Relaxed point defects in Li6CdGe3Te2S4Se4 (C2)

Each is one defect in a periodic cell, named by the atoms that it adds and removes. Nearby atoms may have rearranged, and its site needn't be the most stable one. Unless it was free, the lattice is the bulk crystal's, which may come from another functional.

Cd in place of one Te atom (Cd4Ge9Li18S12Se12Te5, charge -4), loosely relaxed in r2SCAN:
60
Lattice="6.3292 -8.8372 0.0186 6.3292 8.8372 0.0186 -0.007 0 12.7928" pbc="T T T"
Ge 6.315 2.699 0.139
Ge 6.416 8.535 0.277
S 4.536 -4.198 0.527
S 10.882 -1.632 0.49
S 4.46 1.611 0.691
Li 2.743 -2.65 1.107
Li 9.444 0.176 1.129
Li 2.672 3.286 1.195
Te 7.057 -1.455 1.931
Cd 6.76 -6.985 1.97
Te 7.027 4.347 1.963
Li 4.941 6.18 2.563
Li 4.836 -5.05 2.682
Li 4.82 0.249 2.682
Se 10.471 1.508 2.971
Se 3.167 -1.486 3.286
Se 9.523 -4.302 3.399
Ge 1.203 -0.115 3.707
Ge 7.807 2.371 3.863
Ge 7.676 -3.024 3.971
S 5.581 1.504 4.525
S 5.872 7.242 4.48
S 5.866 -4.157 4.602
Li 10.444 -0.082 4.886
Li 3.802 -2.981 5.134
Li 3.727 2.785 5.163
Se 8.344 -1.493 5.661
Se 8.406 4.104 5.653
Se 1.945 1.162 5.774
Cd 6.342 -6.042 6.33
Cd 6.414 5.672 6.329
Cd 6.181 -0.022 6.358
Se 10.614 1.255 7.095
Se 4.255 -1.646 7.236
Se 4.306 4.217 7.205
Li 8.707 -2.987 7.707
Li 8.734 2.854 7.759
Li 2.301 -0.099 7.871
S 6.773 -4.339 8.337
S 6.761 1.537 8.394
S 6.709 7.356 8.366
Ge 4.984 -3.135 8.921
Ge 11.315 -0.143 8.898
Ge 4.974 2.767 8.951
Se 9.391 -1.354 9.478
Se 3.128 -4.376 9.579
Se 3.105 1.548 9.631
Li 7.591 -5.633 10.213
Li 7.728 0.351 10.231
Li 7.696 6.187 10.22
Te 5.655 -7.501 10.902
Te 5.695 -1.479 10.867
Te 5.675 4.336 10.931
Li 9.853 -2.733 11.527
Li 9.907 3.086 11.719
Li 3.512 0.217 11.758
S 8.121 -4.273 12.118
S 1.839 -1.421 12.105
S 8.071 1.516 12.267
Ge 6.369 -3.136 12.793

Cd in place of one Te atom (Cd4Ge9Li18S12Se12Te5, charge +3, atomic moments summing to 0.6 μB), loosely relaxed in r2SCAN:
60
Lattice="6.3292 -8.8372 0.0186 6.3292 8.8372 0.0186 -0.007 0 12.7928" pbc="T T T"
S 4.588 -4.369 0.486
S 10.961 -1.406 0.617
S 4.59 1.463 0.588
Li 9.119 0.156 1.049
Li 2.873 -2.732 1.11
Li 3.033 3.241 1.098
Te 7.092 4.218 1.846
Te 7.066 -1.61 1.936
Li 5.075 0.255 2.56
Li 5.09 6.143 2.607
Cd 4.851 -5.484 2.671
Se 3.283 -1.373 3.243
Se 9.625 1.366 3.244
Se 3.373 4.435 3.243
Ge 7.852 -3.181 3.898
Ge 7.728 2.647 3.874
Li 7.864 5.905 3.934
Ge 1.422 -0.051 3.953
S 5.991 1.425 4.43
S 6.071 7.32 4.493
S 6.078 -4.445 4.551
Li 4.075 2.795 5.02
Li 4.214 -3.015 5.089
Li 10.404 -0.286 5.059
Se 8.475 4.163 5.571
Se 8.442 -1.746 5.659
Se 2.196 1.249 5.758
Cd 6.43 -0.175 6.444
Cd 6.489 -6.133 6.563
Cd 6.394 5.701 6.577
Se 10.711 1.177 7.068
Se 4.389 4.146 7.115
Se 4.406 -1.732 7.182
Li 8.836 2.779 7.737
Li 8.805 -3.129 7.751
Li 2.489 -0.218 7.794
S 6.889 1.505 8.325
S 6.876 -4.421 8.399
S 6.859 7.372 8.429
Ge 11.336 -0.28 8.808
Ge 5.078 2.685 8.836
Ge 5.072 -3.223 8.891
Se 3.186 -4.435 9.49
Se 9.502 -1.482 9.526
Se 3.197 1.496 9.467
Li 7.753 0.213 10.13
Li 7.872 -5.625 10.188
Li 7.837 6.092 10.224
Te 5.696 -7.432 10.761
Te 5.72 4.294 10.849
Te 5.713 -1.594 10.876
Li 9.866 -2.834 11.64
Li 3.625 0.252 11.56
Li 9.821 3.063 11.607
S 8.13 1.44 12.128
S 8.164 -4.46 12.215
S 1.853 -1.333 12.194
Ge 6.219 8.3 12.289
Ge 6.341 2.551 12.684
Ge 6.452 -3.236 12.768

Cd in place of one Te atom (Cd4Ge9Li18S12Se12Te5, charge +1, atomic moments summing to 0.6 μB), loosely relaxed in r2SCAN:
60
Lattice="6.3292 -8.8372 0.0186 6.3292 8.8372 0.0186 -0.007 0 12.7928" pbc="T T T"
Ge 6.382 2.671 0.021
Ge 6.299 8.655 0.043
S 4.52 -4.307 0.526
S 10.872 -1.416 0.636
S 4.582 1.564 0.642
Li 3.251 3.539 0.777
Li 2.817 -2.624 1.121
Li 9.166 0.218 1.139
Te 6.973 -1.516 1.916
Te 7.042 4.356 1.943
Li 4.395 -5.222 2.646
Li 4.929 0.318 2.626
Li 5.015 6.179 2.579
Cd 7.411 -6.468 3.19
Se 9.388 -4.554 3.229
Se 3.178 -1.332 3.281
Se 9.561 1.518 3.28
Ge 7.604 -3.113 3.874
Ge 1.292 -0.093 3.919
Ge 7.676 2.732 3.929
S 5.924 -4.552 4.383
S 5.876 7.417 4.447
S 5.893 1.508 4.457
Li 3.881 -3.031 5.035
Li 10.261 -0.142 5.036
Li 3.965 2.764 5.193
Se 8.333 -1.752 5.635
Se 8.36 4.194 5.659
Se 2.069 1.173 5.886
Cd 6.35 -0.079 6.443
Cd 6.377 5.828 6.415
Cd 6.374 -6.12 6.637
Se 4.346 -1.686 7.119
Se 10.599 1.226 7.133
Se 4.361 4.237 7.168
Li 8.743 -3.1 7.771
Li 8.741 2.852 7.782
Li 2.454 -0.193 7.955
S 6.78 -4.341 8.387
S 6.799 1.549 8.388
S 6.764 7.397 8.411
Ge 4.971 -3.129 8.889
Ge 11.294 -0.207 8.904
Ge 5.012 2.777 8.917
Se 9.395 -1.409 9.49
Se 9.397 4.54 9.527
Se 3.136 1.585 9.584
Li 7.661 -5.621 10.208
Li 7.727 0.309 10.208
Li 7.695 6.244 10.298
Te 5.613 -7.411 10.835
Te 5.644 -1.484 10.851
Te 5.678 4.369 10.927
Li 9.822 -2.64 11.616
Li 9.842 3.166 11.602
Li 3.53 0.265 11.687
S 8.07 -4.288 12.125
S 1.778 -1.297 12.236
S 8.134 1.533 12.201
Ge 6.298 -3.168 12.757

Cd in place of one Te atom (Cd4Ge9Li18S12Se12Te5, charge -1, atomic moments summing to 0.5 μB), loosely relaxed in r2SCAN:
60
Lattice="6.3292 -8.8372 0.0186 6.3292 8.8372 0.0186 -0.007 0 12.7928" pbc="T T T"
Ge 6.336 2.707 0.059
Ge 6.359 8.697 0.119
S 4.546 -4.319 0.577
S 10.885 -1.425 0.599
S 4.518 1.619 0.682
Li 9.169 0.169 1.136
Li 3.002 3.488 1.068
Li 2.838 -2.591 1.178
Cd 7.105 -7.208 1.943
Te 6.991 -1.536 1.947
Te 7.021 4.395 1.963
Li 4.926 0.298 2.635
Li 4.94 6.276 2.63
Li 4.759 -5.334 2.677
Se 9.589 1.546 3.248
Se 3.228 4.504 3.341
Se 3.194 -1.323 3.356
Ge 7.652 -3.138 3.945
Ge 7.704 2.762 3.922
Ge 1.275 -0.005 3.951
S 5.909 1.543 4.45
S 5.874 -4.356 4.512
S 5.88 7.399 4.512
Li 10.271 -0.149 5.025
Li 3.919 -2.982 5.07
Li 3.9 2.793 5.112
Se 8.314 -1.666 5.678
Se 8.371 4.2 5.679
Se 2.084 1.226 5.894
Cd 6.312 -0.07 6.438
Cd 6.321 5.794 6.4
Cd 6.405 -6.025 6.459
Se 10.634 1.267 7.072
Se 4.303 -1.651 7.199
Se 4.331 4.19 7.191
Li 8.734 -3.062 7.764
Li 8.757 2.833 7.782
Li 2.381 -0.128 7.938
S 6.783 -4.335 8.388
S 6.794 1.543 8.405
S 6.744 7.385 8.391
Ge 4.989 -3.127 8.918
Ge 11.3 -0.162 8.854
Ge 5 2.761 8.953
Se 3.096 -4.324 9.532
Se 9.404 -1.372 9.477
Se 3.144 1.557 9.656
Li 7.65 -5.627 10.219
Li 7.715 0.308 10.241
Li 7.719 6.237 10.26
Te 5.633 -7.462 10.807
Te 5.66 -1.512 10.91
Te 5.683 4.379 10.923
Li 9.86 -2.63 11.62
Li 9.884 3.134 11.638
Li 3.517 0.209 11.76
S 8.123 -4.285 12.14
S 1.776 -1.38 12.197
S 8.094 1.553 12.239
Ge 6.34 -3.199 12.804

Cd in place of one Ge atom (Cd4Ge8Li18S12Se12Te6, charge -2), loosely relaxed in r2SCAN:
60
Lattice="6.3292 -8.8372 0.0186 6.3292 8.8372 0.0186 -0.007 0 12.7928" pbc="T T T"
Ge 6.35 -3.148 0.031
Ge 6.364 8.61 0.07
S 4.589 1.578 0.527
S 4.559 -4.32 0.566
S 10.915 -1.345 0.704
Li 2.878 -2.687 1.147
Li 9.047 0.213 1.076
Li 2.902 3.234 1.149
Te 6.97 -1.448 1.802
Te 7.03 -7.356 1.95
Te 7.085 4.364 1.896
Li 4.962 0.308 2.521
Li 4.829 -5.626 2.586
Li 4.983 6.135 2.623
Se 3.49 4.335 3.215
Se 3.203 -1.366 3.289
Se 9.457 1.472 3.257
Ge 1.336 -0.139 3.932
Ge 7.616 2.722 3.905
Cd 7.692 -3.25 3.997
S 5.853 1.483 4.441
S 5.85 7.495 4.438
S 5.586 -4.541 4.474
Li 3.935 2.814 5.02
Li 3.868 -3.1 5.053
Li 10.221 -0.04 5.141
Se 1.984 1.28 5.707
Se 8.225 4.205 5.662
Se 8.477 -1.571 5.894
Cd 6.24 -5.952 6.36
Cd 6.453 -0.12 6.405
Cd 6.206 5.812 6.354
Se 4.316 -1.638 7.104
Se 4.236 4.22 7.167
Se 10.634 1.282 7.282
Li 2.386 -0.11 7.774
Li 8.691 2.865 7.772
Li 8.694 -2.959 7.875
S 6.757 -4.346 8.368
S 6.746 1.575 8.385
S 6.753 7.403 8.37
Ge 4.987 -3.086 8.846
Ge 4.961 2.793 8.901
Ge 11.314 -0.2 8.981
Se 3.1 -4.295 9.488
Se 3.082 1.577 9.543
Se 9.476 -1.409 9.719
Li 7.697 -5.537 10.211
Li 7.689 0.304 10.195
Li 7.705 6.215 10.226
Te 5.658 -1.53 10.842
Te 5.701 -7.409 10.914
Te 5.645 4.409 10.887
Li 3.555 0.223 11.624
Li 9.892 3.24 11.622
Li 9.861 -2.726 11.834
S 8.157 1.628 12.11
S 8.096 -4.336 12.2
S 1.797 -1.375 12.202
Ge 6.368 2.714 12.768

Cd in place of one Ge atom (Cd4Ge8Li18S12Se12Te6, charge -1, atomic moments summing to 0.6 μB), loosely relaxed in r2SCAN:
60
Lattice="6.3292 -8.8372 0.0186 6.3292 8.8372 0.0186 -0.007 0 12.7928" pbc="T T T"
Ge 6.292 -3.158 0.025
Ge 6.362 8.63 0.047
S 4.509 1.46 0.518
S 4.48 -4.288 0.598
S 10.884 -1.31 0.648
Li 9.045 0.259 1.033
Li 2.84 3.133 1.094
Li 2.758 -2.674 1.171
Te 7.019 -1.458 1.775
Te 6.994 -7.38 1.972
Te 6.724 4.345 2.022
Li 4.984 0.256 2.547
Li 4.836 -5.61 2.563
Li 4.701 6.548 2.745
Se 3.69 4.328 3.093
Se 9.425 1.534 3.211
Se 3.209 -1.406 3.28
Ge 1.379 -0.141 3.941
Cd 7.756 -3.149 3.966
Ge 7.566 2.688 3.963
S 5.788 -4.604 4.411
S 5.856 1.399 4.512
S 5.885 7.543 4.523
Li 3.988 -3.181 4.99
Li 4.008 2.823 5.035
Li 10.278 0.079 5.142
Se 2.063 1.294 5.683
Se 8.257 4.204 5.652
Se 8.625 -1.582 5.864
Cd 6.317 -5.973 6.39
Cd 6.527 -0.208 6.447
Cd 6.261 5.825 6.418
Se 4.369 -1.696 7.057
Se 4.275 4.224 7.171
Se 10.665 1.328 7.292
Li 2.437 -0.149 7.725
Li 8.692 2.865 7.779
Li 8.734 -2.964 7.879
S 6.797 -4.348 8.366
S 6.769 1.544 8.394
S 6.774 7.428 8.398
Ge 5.005 -3.116 8.834
Ge 4.962 2.745 8.885
Ge 11.323 -0.178 8.981
Se 3.103 -4.297 9.482
Se 3.078 1.536 9.502
Se 9.464 -1.369 9.699
Li 7.718 -5.561 10.2
Li 7.677 6.183 10.236
Li 7.704 0.347 10.254
Te 5.666 -1.541 10.825
Te 5.697 -7.385 10.914
Te 5.58 4.39 10.889
Li 3.525 0.149 11.562
Li 9.877 3.274 11.624
Li 9.781 -2.726 11.814
S 8.03 -4.367 12.215
S 1.762 -1.399 12.198
S 8.105 1.721 12.171
Ge 6.231 2.677 12.775

Ge in place of one S atom (Cd3Ge10Li18S11Se12Te6, charge -2), loosely relaxed in r2SCAN:
60
Lattice="6.3292 -8.8372 0.0186 6.3292 8.8372 0.0186 -0.007 0 12.7928" pbc="T T T"
Ge 0.253 -0.162 0.255
S 4.474 -4.237 0.38
S 10.986 -1.411 0.571
S 4.559 1.596 0.629
Li 9.19 0.103 1.043
Li 2.858 -2.555 1.057
Li 2.79 3.232 1.335
Te 7.045 -1.552 1.907
Te 7.052 4.38 1.918
Li 4.202 -5.489 2.311
Te 6.712 -6.678 2.604
Li 5.004 0.275 2.565
Li 5.052 6.375 2.569
Se 3.064 -1.17 3.21
Se 9.335 1.428 3.289
Se 3.471 4.635 3.33
Ge 7.719 -3.284 3.948
Ge 7.521 2.723 3.914
Ge 1.281 0.122 4.072
Ge 5.806 -4.77 4.257
S 5.722 1.543 4.47
S 5.888 7.555 4.475
Li 3.707 -3.031 4.842
Li 10.232 -0.095 5.104
Li 3.805 2.876 5.089
Se 8.233 4.203 5.632
Se 8.341 -1.665 5.655
Se 2.124 1.198 5.99
Cd 6.33 -0.112 6.369
Cd 6.264 5.865 6.377
Cd 6.352 -5.993 6.456
Se 4.352 -1.769 7.058
Se 10.665 1.207 7.202
Se 4.306 4.225 7.177
Li 8.772 2.809 7.689
Li 8.729 -2.992 7.777
Li 2.465 -0.275 7.954
S 6.798 1.539 8.329
S 6.855 -4.365 8.429
S 6.761 7.349 8.402
Ge 5.041 -3.168 8.857
Ge 5.012 2.761 8.901
Ge 11.336 -0.195 8.992
Se 3.128 -4.358 9.416
Se 9.449 -1.431 9.603
Se 3.173 1.531 9.592
Li 7.762 0.322 10.172
Li 7.747 6.139 10.212
Li 7.698 -5.65 10.267
Te 5.736 -1.523 10.815
Te 5.726 -7.471 10.904
Te 5.684 4.374 10.877
Li 9.942 3.108 11.493
Li 3.594 0.159 11.695
Li 9.867 -2.724 11.751
S 1.883 -1.448 12.064
S 8.128 1.578 12.174
S 8.127 -4.388 12.255
Ge 6.362 -3.193 12.78
Ge 6.343 2.704 12.795

Ge in place of one Se atom (Cd3Ge10Li18S12Se11Te6, charge -2), loosely relaxed in r2SCAN:
60
Lattice="6.3292 -8.8372 0.0186 6.3292 8.8372 0.0186 -0.007 0 12.7928" pbc="T T T"
Ge 6.342 8.65 0.025
Ge 6.293 2.682 0.069
S 4.583 -4.384 0.608
S 10.88 -1.368 0.586
S 4.497 1.587 0.692
Li 2.804 -2.76 0.983
Li 9.123 0.21 1.166
Li 2.703 3.184 1.196
Te 6.926 -1.484 1.943
Te 7.037 4.386 1.913
Te 7.071 -7.539 2.026
Li 5.116 -5.587 2.616
Li 4.996 6.274 2.556
Li 4.747 0.273 2.711
Se 9.541 -4.182 3.234
Se 3.185 -1.657 3.161
Se 9.649 1.57 3.248
Ge 7.614 -3.076 3.946
Ge 7.767 2.771 3.899
Ge 1.512 -0.307 4.149
S 5.899 1.647 4.381
S 5.936 -4.386 4.53
S 5.889 7.345 4.457
Li 4.096 3.084 4.931
Li 3.984 -3.043 5.07
Li 10.294 -0.133 5.051
Ge 2.538 1.211 5.64
Se 8.21 -1.551 5.675
Se 8.379 4.193 5.696
Cd 6.799 -6.256 6.446
Cd 6.084 0.011 6.361
Cd 6.338 5.785 6.396
Se 10.701 1.291 7.114
Se 4.083 -1.52 7.155
Se 4.29 4.261 7.189
Li 8.622 -3.001 7.736
Li 8.742 2.792 7.778
Li 2.21 0.004 7.926
S 6.748 -4.373 8.334
S 6.719 1.546 8.373
S 6.693 7.395 8.404
Ge 4.927 -3.135 8.801
Ge 11.245 -0.169 8.876
Ge 4.951 2.789 8.926
Se 9.356 -1.366 9.534
Se 9.378 4.471 9.545
Se 3.094 1.607 9.659
Li 7.642 -5.513 10.213
Li 7.607 0.299 10.238
Li 7.682 6.187 10.208
Te 5.622 -7.407 10.843
Te 5.597 -1.545 10.887
Te 5.646 4.368 10.929
Li 9.831 -2.675 11.655
Li 3.531 0.233 11.744
Li 9.828 3.166 11.661
S 1.756 -1.359 12.119
S 8.109 -4.293 12.213
S 8.057 1.545 12.22
Ge 6.309 -3.177 12.801

Ge in place of one Se atom (Cd3Ge10Li18S12Se11Te6, charge -1, atomic moments summing to 0.5 μB), relaxed in r2SCAN:
60
Lattice="6.3292 -8.8372 0.0186 6.3292 8.8372 0.0186 -0.007 0 12.7928" pbc="T T T"
Ge 6.314 2.671 0.049
S 4.569 -4.359 0.596
S 10.875 -1.397 0.612
S 4.523 1.563 0.66
Li 2.796 -2.75 1.035
Li 2.735 3.163 1.141
Li 9.141 0.217 1.161
Te 7.009 -7.474 1.947
Te 6.976 -1.515 1.94
Te 7.014 4.363 1.923
Li 5.028 -5.569 2.604
Li 4.922 6.177 2.584
Li 4.843 0.252 2.653
Se 3.16 -1.54 3.173
Se 9.481 -4.341 3.288
Se 9.615 1.559 3.26
Ge 7.603 -3.124 3.945
Ge 7.736 2.757 3.905
Ge 1.407 -0.205 4.025
S 5.908 1.574 4.405
S 5.861 7.37 4.415
S 5.845 -4.344 4.496
Li 3.915 -3.017 5.038
Li 10.29 -0.121 5.054
Li 4.189 3.057 5.055
Se 8.278 -1.623 5.661
Ge 2.328 1.317 5.682
Se 8.355 4.2 5.683
Cd 6.585 -6.135 6.389
Cd 6.217 -0.044 6.39
Cd 6.345 5.83 6.371
Se 10.641 1.291 7.142
Se 4.233 -1.634 7.182
Se 4.317 4.299 7.21
Li 8.641 -2.999 7.768
Li 8.731 2.835 7.785
Li 2.395 -0.102 7.979
S 6.72 -4.336 8.358
S 6.746 1.554 8.373
S 6.747 7.447 8.361
Ge 4.949 -3.125 8.893
Ge 11.276 -0.159 8.882
Ge 4.98 2.801 8.921
Se 9.406 -1.375 9.549
Se 3.095 1.628 9.61
Se 9.395 4.506 9.566
Li 7.652 -5.515 10.207
Li 7.661 0.307 10.218
Li 7.66 6.201 10.197
Te 5.643 -7.414 10.87
Te 5.617 -1.52 10.899
Te 5.659 4.37 10.927
Li 9.843 -2.686 11.663
Li 3.501 0.254 11.708
Li 9.839 3.158 11.671
S 1.76 -1.375 12.131
S 8.108 -4.298 12.195
S 8.082 1.538 12.212
Ge 6.32 -3.185 12.81
Ge 6.322 8.597 12.81

Ge in place of one Te atom (Cd3Ge10Li18S12Se12Te5, charge -2), loosely relaxed in r2SCAN:
60
Lattice="6.3292 -8.8372 0.0186 6.3292 8.8372 0.0186 -0.007 0 12.7928" pbc="T T T"
Ge 6.268 2.712 0.121
Ge 6.336 8.551 0.19
S 10.911 -1.615 0.516
S 4.548 -4.191 0.567
S 4.428 1.61 0.668
Li 9.376 0.157 1.107
Li 2.707 -2.69 1.163
Li 2.505 3.142 1.254
Te 7.021 -1.417 1.929
Ge 6.715 -7.489 2.028
Te 7.022 4.279 2.02
Li 5.16 -5.178 2.572
Li 4.965 6.139 2.588
Li 4.838 0.317 2.66
Se 10.73 1.409 2.844
Se 9.474 -4.308 3.322
Se 3.147 -1.404 3.281
Ge 1.198 -0.18 3.787
Ge 7.67 -2.999 3.947
Ge 7.8 2.368 3.923
S 5.877 -4.167 4.55
S 5.669 1.553 4.504
S 5.883 7.267 4.504
Li 10.451 -0.038 4.917
Li 3.805 -3.003 5.081
Li 3.786 2.849 5.107
Se 8.369 -1.48 5.626
Se 8.401 4.098 5.65
Se 1.918 1.221 5.656
Cd 6.315 -5.985 6.368
Cd 6.21 -0.029 6.36
Cd 6.452 5.69 6.406
Se 4.262 -1.655 7.192
Se 10.627 1.275 7.156
Se 4.311 4.245 7.188
Li 8.707 -2.965 7.703
Li 2.325 -0.067 7.778
Li 8.717 2.878 7.792
S 6.774 -4.321 8.355
S 6.749 1.544 8.383
S 6.753 7.403 8.398
Ge 4.976 -3.117 8.908
Ge 11.311 -0.17 8.925
Ge 4.969 2.777 8.926
Se 9.395 -1.362 9.517
Se 3.117 -4.332 9.592
Se 3.079 1.574 9.566
Li 7.606 -5.598 10.233
Li 7.734 0.38 10.23
Li 7.706 6.232 10.269
Te 5.682 -1.454 10.843
Te 5.616 -7.468 10.94
Te 5.669 4.352 10.912
Li 9.838 -2.777 11.563
Li 3.505 0.256 11.697
Li 9.83 3.137 11.759
S 8.069 -4.309 12.207
S 1.801 -1.351 12.196
S 8.028 1.527 12.29
Ge 6.339 -3.09 12.783

Ge in place of one Te atom (Cd3Ge10Li18S12Se12Te5, charge -1, atomic moments summing to 0.6 μB), loosely relaxed in r2SCAN:
60
Lattice="6.3292 -8.8372 0.0186 6.3292 8.8372 0.0186 -0.007 0 12.7928" pbc="T T T"
Ge 6.279 2.713 0.065
Ge 6.239 8.604 0.225
S 4.488 -4.233 0.547
S 10.848 -1.6 0.564
S 4.459 1.621 0.666
Li 2.753 -2.617 1.141
Li 9.235 0.115 1.11
Li 2.602 3.194 1.19
Te 6.99 -1.507 1.935
Te 7.034 4.355 1.962
Ge 6.482 -7.44 2.117
Li 5.033 -5.219 2.581
Li 4.915 0.322 2.616
Li 4.892 6.173 2.639
Se 10.199 1.486 3.043
Se 3.126 -1.297 3.247
Se 9.487 -4.382 3.305
Ge 1.157 -0.122 3.819
Ge 7.672 -3.085 3.945
Ge 7.88 2.635 3.855
S 5.969 1.495 4.421
S 5.861 -4.228 4.537
S 5.888 7.268 4.523
Li 3.876 -2.907 5.026
Li 10.406 -0.12 5.023
Li 3.939 2.762 5.036
Se 8.401 -1.612 5.649
Se 8.495 4.142 5.637
Se 1.957 1.252 5.655
Cd 6.339 -5.983 6.405
Cd 6.356 -0.067 6.405
Cd 6.46 5.705 6.44
Se 4.373 4.176 7.134
Se 4.318 -1.611 7.161
Se 10.657 1.252 7.169
Li 8.759 -3.064 7.722
Li 2.352 -0.071 7.763
Li 8.77 2.856 7.791
S 6.773 -4.327 8.373
S 6.812 1.538 8.392
S 6.783 7.398 8.416
Ge 4.988 -3.089 8.888
Ge 11.319 -0.199 8.937
Ge 5.008 2.749 8.913
Se 3.091 -4.274 9.531
Se 9.409 -1.411 9.504
Se 3.113 1.562 9.556
Li 7.603 -5.644 10.22
Li 7.74 0.321 10.241
Li 7.726 6.29 10.325
Te 5.58 -7.466 10.938
Te 5.66 -1.471 10.873
Te 5.675 4.369 10.89
Li 9.81 -2.792 11.584
Li 3.493 0.278 11.706
Li 9.797 3.166 11.67
S 8.039 -4.353 12.187
S 1.738 -1.263 12.262
S 8.042 1.541 12.267
Ge 6.302 -3.152 12.777

Ge in place of one Li atom (Cd3Ge10Li17S12Se12Te6, charge +3), loosely relaxed in r2SCAN:
60
Lattice="6.3292 -8.8372 0.0186 6.3292 8.8372 0.0186 -0.007 0 12.7928" pbc="T T T"
Ge 6.333 8.498 0.032
S 4.59 -4.367 0.602
S 4.531 1.565 0.629
S 10.882 -1.445 0.664
Li 2.82 -2.841 1.087
Li 9.203 0.247 1.124
Li 2.824 3.23 1.057
Te 7.097 -7.51 1.948
Te 6.947 -1.446 1.85
Te 6.943 4.422 1.874
Li 5.042 -5.608 2.545
Li 5.025 0.416 2.635
Li 4.791 6.124 2.638
Se 9.272 -4.383 3.301
Se 9.621 1.598 3.271
Se 3.233 -1.467 3.394
Ge 7.742 2.825 3.74
Ge 7.588 -2.934 3.872
Ge 1.208 -0.177 3.996
S 5.664 -4.214 4.518
S 5.954 1.713 4.451
S 5.831 7.352 4.474
Li 10.237 -0.097 5.045
Li 3.912 2.92 5.022
Ge 3.86 -2.985 5.13
Se 8.314 -1.65 5.687
Se 1.983 1.295 5.651
Se 8.389 4.354 5.683
Cd 6.491 0.095 6.357
Cd 6.259 -6.082 6.546
Cd 6.204 5.927 6.576
Se 4.336 -1.661 7.061
Se 4.329 4.198 7.133
Se 10.606 1.191 7.185
Li 2.309 -0.051 7.738
Li 8.767 -3.06 7.79
Li 8.814 2.812 7.833
S 6.802 -4.374 8.342
S 6.824 1.568 8.37
S 6.806 7.458 8.471
Ge 5.011 2.765 8.899
Ge 5.012 -3.234 8.953
Ge 11.304 -0.196 8.996
Se 3.165 1.498 9.484
Se 9.419 4.491 9.539
Se 9.433 -1.423 9.561
Li 7.749 -5.651 10.205
Li 7.744 0.305 10.206
Li 7.728 6.198 10.292
Te 5.639 -1.509 10.828
Te 5.673 -7.443 10.946
Te 5.662 4.356 10.878
Li 9.853 -2.709 11.677
Li 3.487 0.259 11.67
Li 9.841 3.137 11.69
S 8.111 -4.323 12.152
S 1.823 -1.41 12.245
S 8.093 1.53 12.213
Ge 6.327 -3.223 12.742
Ge 6.308 2.658 12.765

Ge in place of one Cd atom (Cd2Ge10Li18S12Se12Te6, charge +2), loosely relaxed in r2SCAN:
60
Lattice="6.3292 -8.8372 0.0186 6.3292 8.8372 0.0186 -0.007 0 12.7928" pbc="T T T"
Ge 6.327 -3.28 0.022
Ge 6.329 2.682 0.021
Ge 6.328 8.555 0.021
S 10.852 -1.395 0.578
S 4.551 1.528 0.575
S 4.517 -4.342 0.657
Li 2.839 3.165 1.088
Li 9.086 0.19 1.205
Li 2.821 -2.647 1.283
Te 6.944 -7.37 1.918
Te 6.869 -1.635 2.039
Te 6.956 4.367 1.956
Li 4.862 -5.655 2.628
Li 4.889 0.394 2.602
Li 4.902 6.222 2.574
Se 9.466 1.525 3.313
Se 3.217 4.451 3.272
Se 3.155 -1.195 3.494
Ge 1.163 -0.096 3.915
Ge 7.595 2.753 3.924
Ge 7.719 -3.182 3.988
S 5.825 1.512 4.473
S 5.776 7.466 4.477
S 5.868 -4.541 4.648
Li 3.847 -3.094 5.037
Li 10.172 -0.075 5.067
Li 3.962 2.899 5.095
Se 8.292 4.223 5.65
Se 8.323 -1.731 5.736
Se 1.808 1.49 5.75
Ge 6.327 -5.912 6.417
Cd 6.318 -0.093 6.417
Cd 6.321 5.824 6.418
Se 4.318 -1.736 7.097
Se 10.844 1.489 7.084
Se 4.35 4.223 7.182
Li 8.684 2.896 7.734
Li 8.799 -3.089 7.794
Li 2.473 -0.076 7.766
S 6.778 -4.538 8.187
S 6.817 1.515 8.359
S 6.869 7.468 8.358
Ge 4.926 -3.181 8.847
Ge 11.487 -0.09 8.927
Ge 5.046 2.755 8.909
Se 9.493 -1.19 9.34
Se 3.178 1.524 9.521
Se 9.429 4.446 9.56
Li 7.785 -5.652 10.2
Li 7.753 0.394 10.227
Li 7.746 6.221 10.257
Te 5.778 -1.635 10.798
Te 5.709 -7.37 10.923
Te 5.695 4.364 10.88
Li 9.829 -2.644 11.548
Li 3.56 0.188 11.627
Li 9.812 3.161 11.741
S 8.131 -4.338 12.172
S 1.797 -1.396 12.254
S 8.098 1.528 12.254
